Relaxed structures from a DFT study of these cases:
- Mo(C6H6)2 adsorbed on amorphous WO3 with 4.1 OH per nm² (a model of tungsten's native oxide)
- the reaction Mo(C6H6)2 → Mo(C6H6)* + C6H6 on amorphous WO3 with 4.1 OH per nm² (a model of tungsten's native oxide)
- the reaction O-H* + Mo(C6H6)2 → O-Mo(C6H6)(C6H6·H)* on amorphous WO3 with 4.1 OH per nm² (a model of tungsten's native oxide)
- the reaction Mo(C6H6)2 → C12H11Mo* + H* (by C-H scission) on amorphous WO3 with 4.1 OH per nm² (a model of tungsten's native oxide)

They can include metastable forms and reference structures, such as a clean host or a free molecule. Learned potentials proposed many of the starting structures, and made any amorphous part.

A slab (C12H18MoO75W24), relaxed in r2SCAN+rVV10 with the first 41 atoms held:
130
Lattice="13 0 0 -6.5 11.2583 0 0 0 32.5" pbc="T T F"
O 9.265 6.312 6
O 4.03 7.802 6.834
O 5.082 1.396 6.901
O 6.802 7.093 6.996
W 8.525 6.497 7.505
O 9.619 2.319 7.848
W 5.19 7.299 7.954
O -4.59 11.031 8.09
O 8.461 4.839 8.161
O -3.351 7.589 8.39
W 5.209 1.922 8.495
O -0.436 8.037 8.542
O 4.078 3.421 8.591
O 6.772 2.964 8.651
O 0 2.267 8.779
O 4.562 5.848 8.786
O 1.914 5.646 9.039
W 8.707 3.062 9.056
O 5.324 8.605 9.173
O 6.236 0.538 9.312
O -2.498 9.728 9.434
O 3.776 1.086 9.534
O 7.17 6.813 9.628
W -1.751 8.041 9.59
W 3.144 4.679 9.686
W -3.952 10.958 9.659
O -5.116 9.355 10.006
O -2.032 6.262 10.066
O 8.383 1.628 10.191
O 9.856 3.882 10.182
O 2.038 3.284 10.321
W 0.402 2.379 10.408
O 1.269 0.734 10.642
W 6.707 8.163 10.662
O -0.513 4.042 10.75
W 7.045 0.512 11.014
O 11.819 1.503 11.228
O 2.555 7.682 11.188
O 1.342 10.29 11.179
O 3.686 5.254 11.292
O -0.996 8.367 11.286
O 5.686 9.837 11.321
W -1.924 4.935 11.438
O 5.277 7.298 11.65
O 5.377 0.188 11.764
O -3.501 10.39 11.805
O 9.242 5.722 12.031
O 7.749 7.875 12.2
W 5.131 11.24 12.226
W 3.583 7.017 12.348
O -1.001 6.112 12.441
O 7.249 1.678 12.511
O 3.246 1.671 12.691
O 3.479 10.956 12.734
O 10.641 3.74 12.783
O 0.66 2.852 12.86
W 3.894 0.125 12.971
W -0.711 8.143 13.166
W 8.743 6.8 13.357
O -2.717 7.687 13.431
O 1.004 8.654 13.35
O 2.393 6.003 13.503
O 3.584 8.435 13.574
O -1.362 9.683 13.67
O 6.145 11.214 13.67
O 4.677 5.842 14.131
O 7.269 5.848 14.063
O 5.33 0.916 14.272
W 6.819 1.899 14.323
O 8.632 2.899 14.344
O 6.087 3.48 14.378
W 2.429 9.763 14.423
O 1.427 11.232 14.417
W 0.741 3.261 14.542
O 10.964 1.768 14.638
O -3.674 10.88 14.58
W 10.169 3.714 14.686
O 9.707 5.46 14.657
O 2.623 3.5 14.755
O -0.884 4.074 14.792
O -0.574 7.145 14.834
O 8.169 8.194 14.823
H -1.377 6.624 14.997
W 3.114 5.308 15.125
H 0.504 5.805 15.395
O 3.966 10.48 15.357
O 0.462 1.773 15.483
W 6.12 5.457 15.489
W 11.784 0.51 15.636
O 1.125 5.055 15.554
W -4.679 9.776 15.618
O 1.84 8.97 15.839
H -0.575 10.418 16.013
O 6.698 10.468 16.107
O 7.152 1.809 16.216
O 4.47 4.665 16.217
H 2.342 7.548 16.172
O 2.906 6.729 16.27
O 6.131 6.936 16.32
O 10.185 3.488 16.543
H 7.307 3.507 16.631
O 7.205 4.486 16.64
H 7.254 0.988 16.725
H 10.619 2.757 17.025
C -0.922 10.289 17.031
H -0.322 8.216 17.125
O -3.84 9.499 17.07
H 4.893 1.078 17.242
O 11.402 1.092 17.208
H 9.202 0.155 17.395
C 4.983 0.113 17.725
C -0.796 9.029 17.66
H 2.819 9.112 18.329
C 2.317 11.22 18.386
H 8.178 2.011 18.726
C 2.399 9.913 18.923
C -1.266 8.849 18.982
Mo 0.223 10.572 18.999
C -1.979 11.194 19.05
C 8.242 1.014 19.145
H -1.156 7.888 19.468
H 4.085 0.769 19.586
C -1.857 9.931 19.678
C 1.895 9.654 20.222
C 7.735 0.754 20.441
H 1.934 8.651 20.627
H -2.197 9.799 20.697
H 7.274 1.549 21.012
C 1.311 10.702 20.981
H 0.906 10.498 21.963

A slab (C12H18MoO75W24), relaxed in r2SCAN+rVV10 with the first 41 atoms held:
130
Lattice="13 0 0 -6.5 11.2583 0 0 0 32.5" pbc="T T F"
O 9.265 6.312 6
O 4.03 7.802 6.834
O 5.082 1.396 6.901
O 6.802 7.093 6.996
W 8.525 6.497 7.505
O 9.619 2.319 7.848
W 5.19 7.299 7.954
O -4.59 11.031 8.09
O 8.461 4.839 8.161
O -3.351 7.589 8.39
W 5.209 1.922 8.495
O -0.436 8.037 8.542
O 4.078 3.421 8.591
O 6.772 2.964 8.651
O 0 2.267 8.779
O 4.562 5.848 8.786
O 1.914 5.646 9.039
W 8.707 3.062 9.056
O 5.324 8.605 9.173
O 6.236 0.538 9.312
O -2.498 9.728 9.434
O 3.776 1.086 9.534
O 7.17 6.813 9.628
W -1.751 8.041 9.59
W 3.144 4.679 9.686
W -3.952 10.958 9.659
O -5.116 9.355 10.006
O -2.032 6.262 10.066
O 8.383 1.628 10.191
O 9.856 3.882 10.182
O 2.038 3.284 10.321
W 0.402 2.379 10.408
O 1.269 0.734 10.642
W 6.707 8.163 10.662
O -0.513 4.042 10.75
W 7.045 0.512 11.014
O 11.819 1.503 11.228
O 2.555 7.682 11.188
O 1.342 10.29 11.179
O 3.686 5.254 11.292
O -0.996 8.367 11.286
O 5.689 9.839 11.331
W -1.929 4.941 11.444
O 5.272 7.299 11.649
O 5.377 0.178 11.757
O -3.508 10.393 11.793
O 9.255 5.705 12.037
O 7.741 7.86 12.198
W 5.134 11.242 12.234
W 3.583 7.012 12.345
O -1.005 6.116 12.444
O 7.233 1.68 12.517
O 3.268 1.691 12.675
O 3.481 10.953 12.733
O 10.676 3.722 12.791
O 0.652 2.848 12.893
W 3.896 0.135 12.951
W -0.722 8.153 13.17
W 8.74 6.797 13.36
O -2.722 7.691 13.415
O 0.993 8.671 13.354
O 2.393 5.992 13.503
O 3.574 8.423 13.578
O -1.38 9.688 13.683
O 6.142 11.216 13.684
O 4.676 5.825 14.129
O 7.266 5.839 14.07
O 5.319 0.898 14.291
W 6.813 1.874 14.331
O 8.626 2.904 14.311
O 6.078 3.454 14.424
W 2.434 9.76 14.422
O 1.438 11.244 14.429
O -3.728 10.894 14.534
W 0.728 3.257 14.573
O 10.943 1.762 14.669
W 10.161 3.705 14.672
O 9.712 5.457 14.659
O 2.611 3.49 14.794
O -0.891 4.073 14.827
O -0.585 7.146 14.831
O 8.184 8.185 14.85
H -1.381 6.605 14.966
W 3.107 5.305 15.127
O 3.978 10.461 15.334
H 0.502 5.821 15.38
O 0.437 1.77 15.525
W 6.112 5.442 15.489
O 1.117 5.068 15.554
W -4.684 9.788 15.597
W 11.768 0.505 15.663
O 1.855 8.973 15.847
O 6.711 10.459 16.131
O 7.192 1.809 16.226
O 4.466 4.666 16.224
H 2.362 7.558 16.172
H -0.413 10.2 16.152
O 2.911 6.727 16.268
O 6.133 6.922 16.327
O 10.145 3.499 16.54
H 7.694 1.076 16.597
H 7.345 3.509 16.635
O 7.212 4.486 16.64
H 4.363 0.646 16.695
H 10.544 2.761 17.037
H 9.051 6.165 16.951
O -3.733 9.563 17.053
O 11.34 1.036 17.238
C -0.654 10.42 17.184
C 4.89 0.155 17.506
H -1.53 6.33 17.472
C -3.63 6.694 17.838
H 0.704 8.932 17.999
C -2.258 6.796 18.125
C -0.027 9.691 18.24
H 7.388 7.258 18.421
Mo -2.212 9.43 18.414
C 8.44 7.293 18.673
C 4.451 0.348 18.84
H 3.649 1.039 19.063
C -1.83 7.335 19.358
C -0.346 9.997 19.59
H -0.806 7.203 19.681
C -4.121 8.023 19.791
C -1.416 10.876 19.891
C -2.773 7.97 20.195
H -4.837 8.544 20.413
H 0.095 9.408 20.385
H -1.733 11.023 20.916
H -2.476 8.357 21.161

A slab (C12H18MoO75W24), relaxed in r2SCAN+rVV10 with the first 41 atoms held:
130
Lattice="13 0 0 -6.5 11.2583 0 0 0 32.5" pbc="T T F"
O 9.265 6.312 6
O 4.03 7.802 6.834
O 5.082 1.396 6.901
O 6.802 7.093 6.996
W 8.525 6.497 7.505
O 9.619 2.319 7.848
W 5.19 7.299 7.954
O -4.59 11.031 8.09
O 8.461 4.839 8.161
O -3.351 7.589 8.39
W 5.209 1.922 8.495
O -0.436 8.037 8.542
O 4.078 3.421 8.591
O 6.772 2.964 8.651
O 0 2.267 8.779
O 4.562 5.848 8.786
O 1.914 5.646 9.039
W 8.707 3.062 9.056
O 5.324 8.605 9.173
O 6.236 0.538 9.312
O -2.498 9.728 9.434
O 3.776 1.086 9.534
O 7.17 6.813 9.628
W -1.751 8.041 9.59
W 3.144 4.679 9.686
W -3.952 10.958 9.659
O -5.116 9.355 10.006
O -2.032 6.262 10.066
O 8.383 1.628 10.191
O 9.856 3.882 10.182
O 2.038 3.284 10.321
W 0.402 2.379 10.408
O 1.269 0.734 10.642
W 6.707 8.163 10.662
O -0.513 4.042 10.75
W 7.045 0.512 11.014
O 11.819 1.503 11.228
O 2.555 7.682 11.188
O 1.342 10.29 11.179
O 3.686 5.254 11.292
O -0.996 8.367 11.286
O 5.684 9.838 11.32
W -1.924 4.936 11.438
O 5.277 7.298 11.649
O 5.377 0.188 11.764
O -3.501 10.391 11.806
O 9.243 5.723 12.031
O 7.749 7.876 12.2
W 5.129 11.24 12.226
W 3.583 7.017 12.348
O -1 6.112 12.441
O 7.249 1.679 12.51
O 3.245 1.672 12.69
O 3.478 10.954 12.737
O 10.641 3.74 12.783
O 0.66 2.853 12.859
W 3.894 0.126 12.971
W -0.708 8.145 13.166
O 1.006 8.657 13.348
W 8.745 6.801 13.357
O -2.715 7.688 13.431
O 2.392 6.005 13.502
O 3.587 8.435 13.572
O -1.36 9.684 13.671
O 6.145 11.214 13.669
O 4.677 5.844 14.13
O 7.27 5.849 14.063
O 5.33 0.917 14.271
W 6.819 1.9 14.322
O 8.633 2.899 14.345
O 6.087 3.482 14.374
W 2.43 9.766 14.418
O 1.427 11.234 14.417
W 0.742 3.262 14.541
O 10.965 1.768 14.637
O -3.672 10.881 14.581
W 10.17 3.714 14.686
O 9.707 5.46 14.656
O 2.624 3.502 14.754
O -0.883 4.075 14.792
O -0.571 7.147 14.834
O 8.171 8.194 14.823
H -1.374 6.626 14.998
W 3.114 5.309 15.125
H 0.505 5.804 15.398
O 3.967 10.481 15.357
O 0.464 1.773 15.482
W 6.121 5.459 15.488
W 11.786 0.51 15.635
O 1.126 5.055 15.556
W -4.677 9.776 15.619
O 1.844 8.971 15.834
H -0.573 10.414 16.014
O 6.7 10.468 16.106
O 7.149 1.812 16.216
O 4.47 4.666 16.216
H 2.345 7.553 16.169
O 2.906 6.731 16.268
O 6.132 6.937 16.319
O 10.187 3.488 16.543
H 7.304 3.507 16.63
O 7.204 4.486 16.639
H 7.245 0.992 16.728
H 10.622 2.759 17.026
C -0.915 10.286 17.034
H -0.304 8.217 17.132
O -3.838 9.5 17.071
H 4.887 1.072 17.24
O 11.407 1.092 17.207
H 9.188 0.211 17.383
C 4.986 0.11 17.726
C -0.779 9.029 17.666
H 2.849 9.165 18.303
C 8.814 0.006 18.376
H 8.147 2.043 18.734
C 2.419 9.955 18.904
C -1.246 8.85 18.99
Mo 0.234 10.583 18.998
C 8.23 1.045 19.146
C -1.972 11.191 19.053
H -1.133 7.891 19.477
H 4.087 0.764 19.587
C -1.842 9.931 19.684
C 1.928 9.68 20.205
C 7.74 0.769 20.446
H 1.984 8.675 20.602
H -2.185 9.797 20.701
H 7.273 1.555 21.026
C 1.337 10.715 20.975
H 0.943 10.498 21.959

A slab (C12H18MoO75W24), relaxed in r2SCAN+rVV10 with the first 41 atoms held:
130
Lattice="13 0 0 -6.5 11.2583 0 0 0 32.5" pbc="T T F"
O 9.265 6.312 6
O 4.03 7.802 6.834
O 5.082 1.396 6.901
O 6.802 7.093 6.996
W 8.525 6.497 7.505
O 9.619 2.319 7.848
W 5.19 7.299 7.954
O -4.59 11.031 8.09
O 8.461 4.839 8.161
O -3.351 7.589 8.39
W 5.209 1.922 8.495
O -0.436 8.037 8.542
O 4.078 3.421 8.591
O 6.772 2.964 8.651
O 0 2.267 8.779
O 4.562 5.848 8.786
O 1.914 5.646 9.039
W 8.707 3.062 9.056
O 5.324 8.605 9.173
O 6.236 0.538 9.312
O -2.498 9.728 9.434
O 3.776 1.086 9.534
O 7.17 6.813 9.628
W -1.751 8.041 9.59
W 3.144 4.679 9.686
W -3.952 10.958 9.659
O -5.116 9.355 10.006
O -2.032 6.262 10.066
O 8.383 1.628 10.191
O 9.856 3.882 10.182
O 2.038 3.284 10.321
W 0.402 2.379 10.408
O 1.269 0.734 10.642
W 6.707 8.163 10.662
O -0.513 4.042 10.75
W 7.045 0.512 11.014
O 11.819 1.503 11.228
O 2.555 7.682 11.188
O 1.342 10.29 11.179
O 3.686 5.254 11.292
O -0.996 8.367 11.286
O 5.681 9.843 11.305
W -1.92 4.94 11.427
O 5.264 7.311 11.65
O 5.389 0.157 11.769
O -3.495 10.367 11.795
O 9.231 5.712 12.024
O 7.733 7.877 12.215
W 5.131 11.24 12.22
O -1.001 6.112 12.43
W 3.577 7.018 12.357
O 7.247 1.686 12.518
O 3.256 1.665 12.61
O 3.472 10.963 12.722
O 0.587 2.71 12.825
O 10.651 3.733 12.778
W 3.889 0.126 12.946
W -0.709 8.17 13.17
W 8.761 6.804 13.346
O -2.717 7.703 13.349
O 1.018 8.783 13.299
O 2.318 6.062 13.542
O 3.584 8.442 13.573
O -1.378 9.678 13.733
O 6.145 11.183 13.666
O 4.63 5.828 14.096
O 7.259 5.862 14.057
O 5.309 0.929 14.254
W 6.807 1.88 14.328
O 7.953 0.048 14.434
O 8.665 2.898 14.385
O 6.099 3.477 14.402
O 2.583 3.556 14.434
W 2.382 9.781 14.363
W 0.733 3.186 14.492
O -3.723 10.923 14.529
O 11.045 1.812 14.624
O 9.708 5.458 14.626
W 10.198 3.724 14.661
O -0.771 4.207 14.714
H -0.751 6.2 14.693
O -0.508 7.143 14.738
O 8.239 8.195 14.873
W 3.036 5.288 15.104
O 3.979 10.499 15.312
W 6.073 5.464 15.427
O 0.513 1.722 15.474
W 11.783 0.487 15.619
W -4.65 9.808 15.616
O 1.85 9.028 15.82
O 1.306 4.633 16.001
H 2.239 7.591 16.107
O 6.704 10.443 16.121
O 7.124 1.802 16.237
O 4.403 4.668 16.174
O 2.743 6.728 16.203
O 6.068 6.942 16.271
H 0.687 5.27 16.377
O 10.324 3.544 16.52
H 7.666 1.09 16.592
H 7.235 3.527 16.624
O 7.127 4.505 16.635
H 10.7 2.779 16.997
O -3.75 9.625 17.051
O 11.393 1.065 17.195
H 5.08 8.832 17.405
H 8.196 7.292 17.912
H 4.009 6.773 18.267
C 4.832 8.765 18.455
H 7.083 5.287 18.855
C 8.021 7.231 18.977
C 4.23 7.583 18.95
H 5.644 10.711 18.957
C 5.165 9.82 19.339
H -4.15 9.186 19.387
C 7.384 6.087 19.518
C -4.611 8.309 19.82
Mo 6.159 7.913 20.111
C 3.946 7.46 20.334
H 3.503 6.55 20.716
C 4.884 9.696 20.724
C 7.118 6.019 20.909
C 8.122 8.24 21.211
C 4.272 8.518 21.221
H 6.609 5.156 21.32
H 5.156 10.493 21.404
C 7.486 7.095 21.757
H -4.619 9.072 21.853
H 4.076 8.415 22.281
H 7.264 7.052 22.816

A slab (C12H18MoO75W24), relaxed in r2SCAN+rVV10 with the first 41 atoms held:
130
Lattice="13 0 0 -6.5 11.2583 0 0 0 32.5" pbc="T T F"
O 9.265 6.312 6
O 4.03 7.802 6.834
O 5.082 1.396 6.901
O 6.802 7.093 6.996
W 8.525 6.497 7.505
O 9.619 2.319 7.848
W 5.19 7.299 7.954
O -4.59 11.031 8.09
O 8.461 4.839 8.161
O -3.351 7.589 8.39
W 5.209 1.922 8.495
O -0.436 8.037 8.542
O 4.078 3.421 8.591
O 6.772 2.964 8.651
O 0 2.267 8.779
O 4.562 5.848 8.786
O 1.914 5.646 9.039
W 8.707 3.062 9.056
O 5.324 8.605 9.173
O 6.236 0.538 9.312
O -2.498 9.728 9.434
O 3.776 1.086 9.534
O 7.17 6.813 9.628
W -1.751 8.041 9.59
W 3.144 4.679 9.686
W -3.952 10.958 9.659
O -5.116 9.355 10.006
O -2.032 6.262 10.066
O 8.383 1.628 10.191
O 9.856 3.882 10.182
O 2.038 3.284 10.321
W 0.402 2.379 10.408
O 1.269 0.734 10.642
W 6.707 8.163 10.662
O -0.513 4.042 10.75
W 7.045 0.512 11.014
O 11.819 1.503 11.228
O 2.555 7.682 11.188
O 1.342 10.29 11.179
O 3.686 5.254 11.292
O -0.996 8.367 11.286
O 5.683 9.841 11.311
W -1.923 4.938 11.424
O 5.265 7.309 11.652
O 5.392 0.144 11.774
O -3.493 10.363 11.797
O 9.236 5.711 12.031
O 7.742 7.874 12.213
W 5.131 11.241 12.223
O -0.998 6.109 12.422
W 3.577 7.022 12.36
O 7.233 1.693 12.513
O 3.255 1.658 12.612
O 3.471 10.967 12.722
O 0.597 2.714 12.831
O 10.654 3.719 12.766
W 3.889 0.122 12.951
W -0.703 8.165 13.161
O 1.021 8.793 13.282
W 8.76 6.802 13.356
O -2.701 7.681 13.376
O 2.329 6.062 13.546
O 3.584 8.45 13.568
O 6.142 11.191 13.669
O -1.375 9.661 13.752
O 4.639 5.852 14.119
O 7.259 5.878 14.077
O 5.304 0.928 14.256
W 6.798 1.889 14.326
O 7.946 0.046 14.427
O 8.662 2.876 14.364
O 6.097 3.485 14.408
W 2.375 9.784 14.361
W 0.738 3.196 14.498
O 2.591 3.56 14.46
O -3.719 10.917 14.535
O 11.05 1.805 14.625
W 10.197 3.694 14.643
O 9.701 5.429 14.622
H -0.625 6.147 14.6
O -0.775 4.21 14.711
O -0.438 7.1 14.702
O 8.26 8.19 14.882
W 3.051 5.299 15.117
O 3.966 10.503 15.317
O 0.504 1.742 15.491
W 6.081 5.485 15.463
W 11.781 0.476 15.634
W -4.647 9.806 15.628
O 1.825 9.023 15.81
O 1.29 4.671 15.983
H 2.26 7.595 16.113
O 6.703 10.454 16.114
O 7.129 1.804 16.232
O 4.413 4.669 16.184
O 2.758 6.732 16.224
H 0.662 5.31 16.348
H -2.052 6.375 16.323
O 6.08 6.957 16.308
O 10.302 3.528 16.512
H 7.691 1.099 16.571
H 7.25 3.54 16.632
O 7.151 4.519 16.649
H 10.665 2.74 16.965
H -0.355 8.056 17.038
O -3.753 9.644 17.064
O 11.374 1.078 17.197
C -2.124 6.83 17.298
C -1.162 7.785 17.707
H 9.095 5.72 17.835
H -0.086 3.609 17.876
C -3.188 6.466 18.155
H 1.648 5.306 18.517
C -0.161 4.135 18.82
C -1.263 8.377 18.987
C 0.821 5.092 19.183
Mo -1.221 6.109 19.284
H -0.521 9.095 19.311
H 10.989 3.159 19.392
C -3.289 7.064 19.434
C -1.251 3.871 19.685
C -2.327 8.018 19.85
H 8.906 6.781 20.1
C 0.715 5.781 20.418
H 1.451 6.528 20.684
H -2.397 8.461 20.834
C -1.357 4.558 20.921
C -0.372 5.511 21.289
H -2.201 4.373 21.572
H -0.465 6.053 22.222

A slab (C12H18MoO75W24), relaxed in r2SCAN+rVV10 with the first 41 atoms held:
130
Lattice="13 0 0 -6.5 11.2583 0 0 0 32.5" pbc="T T F"
O 9.265 6.312 6
O 4.03 7.802 6.834
O 5.082 1.396 6.901
O 6.802 7.093 6.996
W 8.525 6.497 7.505
O 9.619 2.319 7.848
W 5.19 7.299 7.954
O -4.59 11.031 8.09
O 8.461 4.839 8.161
O -3.351 7.589 8.39
W 5.209 1.922 8.495
O -0.436 8.037 8.542
O 4.078 3.421 8.591
O 6.772 2.964 8.651
O 0 2.267 8.779
O 4.562 5.848 8.786
O 1.914 5.646 9.039
W 8.707 3.062 9.056
O 5.324 8.605 9.173
O 6.236 0.538 9.312
O -2.498 9.728 9.434
O 3.776 1.086 9.534
O 7.17 6.813 9.628
W -1.751 8.041 9.59
W 3.144 4.679 9.686
W -3.952 10.958 9.659
O -5.116 9.355 10.006
O -2.032 6.262 10.066
O 8.383 1.628 10.191
O 9.856 3.882 10.182
O 2.038 3.284 10.321
W 0.402 2.379 10.408
O 1.269 0.734 10.642
W 6.707 8.163 10.662
O -0.513 4.042 10.75
W 7.045 0.512 11.014
O 11.819 1.503 11.228
O 2.555 7.682 11.188
O 1.342 10.29 11.179
O 3.686 5.254 11.292
O -0.996 8.367 11.286
O 5.69 9.84 11.333
W -1.929 4.942 11.445
O 5.271 7.3 11.65
O 5.377 0.179 11.757
O -3.507 10.395 11.794
O 9.257 5.704 12.038
O 7.741 7.857 12.195
W 5.135 11.243 12.236
W 3.582 7.012 12.346
O -1.004 6.118 12.443
O 7.232 1.683 12.515
O 3.268 1.693 12.677
O 3.481 10.952 12.735
O 10.683 3.723 12.795
O 0.651 2.851 12.909
W 3.896 0.137 12.952
W -0.721 8.155 13.17
W 8.74 6.797 13.361
O -2.722 7.691 13.415
O 0.994 8.673 13.353
O 2.394 5.992 13.506
O 3.574 8.423 13.579
O -1.379 9.689 13.684
O 6.143 11.219 13.686
O 4.677 5.825 14.131
O 7.267 5.839 14.07
O 5.32 0.899 14.291
W 6.815 1.875 14.33
O 8.627 2.906 14.307
O 6.079 3.455 14.427
W 2.434 9.762 14.418
O 1.438 11.246 14.425
O -3.729 10.895 14.535
W 0.727 3.26 14.588
O 10.944 1.763 14.67
W 10.162 3.706 14.674
O 9.713 5.458 14.661
O 2.611 3.492 14.807
O -0.892 4.076 14.84
O -0.585 7.147 14.831
O 8.182 8.187 14.844
H -1.379 6.604 14.963
W 3.109 5.309 15.131
O 3.977 10.463 15.333
H 0.504 5.827 15.384
O 0.436 1.772 15.538
W 6.114 5.443 15.491
O 1.118 5.074 15.561
W -4.687 9.788 15.595
W 11.767 0.505 15.666
O 1.854 8.977 15.844
O 6.708 10.459 16.132
O 7.198 1.808 16.224
O 4.467 4.672 16.229
H 2.365 7.565 16.172
H -0.406 10.195 16.154
O 2.915 6.734 16.268
O 6.14 6.923 16.329
O 10.138 3.496 16.542
H 7.709 1.078 16.589
H 7.346 3.508 16.635
O 7.214 4.485 16.642
H 4.358 0.637 16.678
H 10.537 2.758 17.039
H 9.036 6.165 16.959
O -3.737 9.56 17.051
O 11.332 1.034 17.241
C -0.654 10.42 17.183
H -1.538 6.329 17.445
C 4.884 0.153 17.494
C -3.631 6.693 17.842
H 0.712 8.951 18.015
C -2.256 6.794 18.109
C -0.026 9.706 18.248
H 7.396 7.262 18.45
Mo -2.213 9.431 18.41
C 8.451 7.295 18.689
C 4.438 0.354 18.825
H 3.632 1.043 19.038
C -1.81 7.329 19.337
H -0.781 7.199 19.644
C -0.357 10.015 19.593
C -4.093 8.021 19.802
C -1.435 10.889 19.884
C -2.741 7.962 20.189
H -4.8 8.541 20.437
H 0.083 9.432 20.394
H -1.76 11.038 20.905
H -2.43 8.344 21.153

A slab (C12H18MoO75W24), relaxed in r2SCAN+rVV10 with the first 41 atoms held:
130
Lattice="13 0 0 -6.5 11.2583 0 0 0 32.5" pbc="T T F"
O 9.265 6.312 6
O 4.03 7.802 6.834
O 5.082 1.396 6.901
O 6.802 7.093 6.996
W 8.525 6.497 7.505
O 9.619 2.319 7.848
W 5.19 7.299 7.954
O -4.59 11.031 8.09
O 8.461 4.839 8.161
O -3.351 7.589 8.39
W 5.209 1.922 8.495
O -0.436 8.037 8.542
O 4.078 3.421 8.591
O 6.772 2.964 8.651
O 0 2.267 8.779
O 4.562 5.848 8.786
O 1.914 5.646 9.039
W 8.707 3.062 9.056
O 5.324 8.605 9.173
O 6.236 0.538 9.312
O -2.498 9.728 9.434
O 3.776 1.086 9.534
O 7.17 6.813 9.628
W -1.751 8.041 9.59
W 3.144 4.679 9.686
W -3.952 10.958 9.659
O -5.116 9.355 10.006
O -2.032 6.262 10.066
O 8.383 1.628 10.191
O 9.856 3.882 10.182
O 2.038 3.284 10.321
W 0.402 2.379 10.408
O 1.269 0.734 10.642
W 6.707 8.163 10.662
O -0.513 4.042 10.75
W 7.045 0.512 11.014
O 11.819 1.503 11.228
O 2.555 7.682 11.188
O 1.342 10.29 11.179
O 3.686 5.254 11.292
O -0.996 8.367 11.286
O 5.692 9.846 11.323
W -1.921 4.935 11.432
O 5.283 7.307 11.655
O 5.381 0.183 11.772
O -3.503 10.389 11.813
O 9.239 5.713 12.04
O 7.75 7.877 12.208
W 5.138 11.244 12.231
W 3.585 6.991 12.329
O -1.002 6.115 12.44
O 7.237 1.694 12.511
O 3.256 1.674 12.696
O 3.482 10.955 12.735
O 10.658 3.739 12.79
O 0.665 2.858 12.891
W 3.896 0.123 12.971
W -0.718 8.139 13.162
O 0.995 8.652 13.346
W 8.737 6.798 13.356
O -2.722 7.682 13.433
O 2.401 6.013 13.538
O 3.577 8.424 13.573
O -1.371 9.676 13.679
O 6.147 11.216 13.682
O 4.686 5.827 14.15
O 7.267 5.848 14.078
O 5.331 0.903 14.292
W 6.827 1.875 14.321
O 8.639 2.896 14.325
O 6.095 3.453 14.448
W 2.449 9.748 14.397
O 1.437 11.233 14.413
O 10.966 1.763 14.647
W 0.743 3.263 14.571
O -3.685 10.888 14.579
W 10.17 3.715 14.677
O 9.708 5.458 14.665
O 2.627 3.496 14.799
O -0.884 4.072 14.818
O -0.577 7.128 14.829
O 8.18 8.197 14.846
H -1.369 6.581 14.961
W 3.12 5.307 15.143
H 0.507 5.81 15.386
O 3.976 10.475 15.351
O 0.455 1.774 15.517
W 6.127 5.454 15.513
W 11.785 0.508 15.643
O 1.124 5.061 15.568
W -4.671 9.783 15.629
O 1.872 8.96 15.826
H -0.395 10.417 16.051
O 6.705 10.467 16.123
O 7.213 1.769 16.229
O 4.482 4.673 16.247
H 2.369 7.539 16.156
O 2.911 6.714 16.32
O 6.139 6.931 16.348
H 7.765 1.033 16.515
O 10.169 3.477 16.543
H 7.394 3.527 16.613
O 7.241 4.495 16.655
H 10.621 2.745 17.004
H -0.367 8.109 16.955
C -0.796 10.222 17.037
O -3.809 9.537 17.078
O 11.363 1.062 17.221
H 5.209 1.034 17.421
H 2.909 10.79 17.481
C -0.788 8.905 17.553
C 5.183 0.026 17.813
H 2.748 8.501 18.421
C 2.493 10.653 18.47
H 8.552 1.499 18.781
C -1.304 8.648 18.845
C 2.414 9.345 19.01
Mo 0.324 10.236 19.044
C -1.826 11.029 19.108
C 8.513 0.505 19.209
H -1.283 7.643 19.245
C -1.821 9.711 19.626
H 4.299 0.587 19.711
C 1.857 9.147 20.3
C 7.951 0.308 20.497
H -2.196 9.518 20.622
H 1.769 8.147 20.702
H 7.554 1.149 21.048
C 1.377 10.258 21.045
H 0.924 10.103 22.015
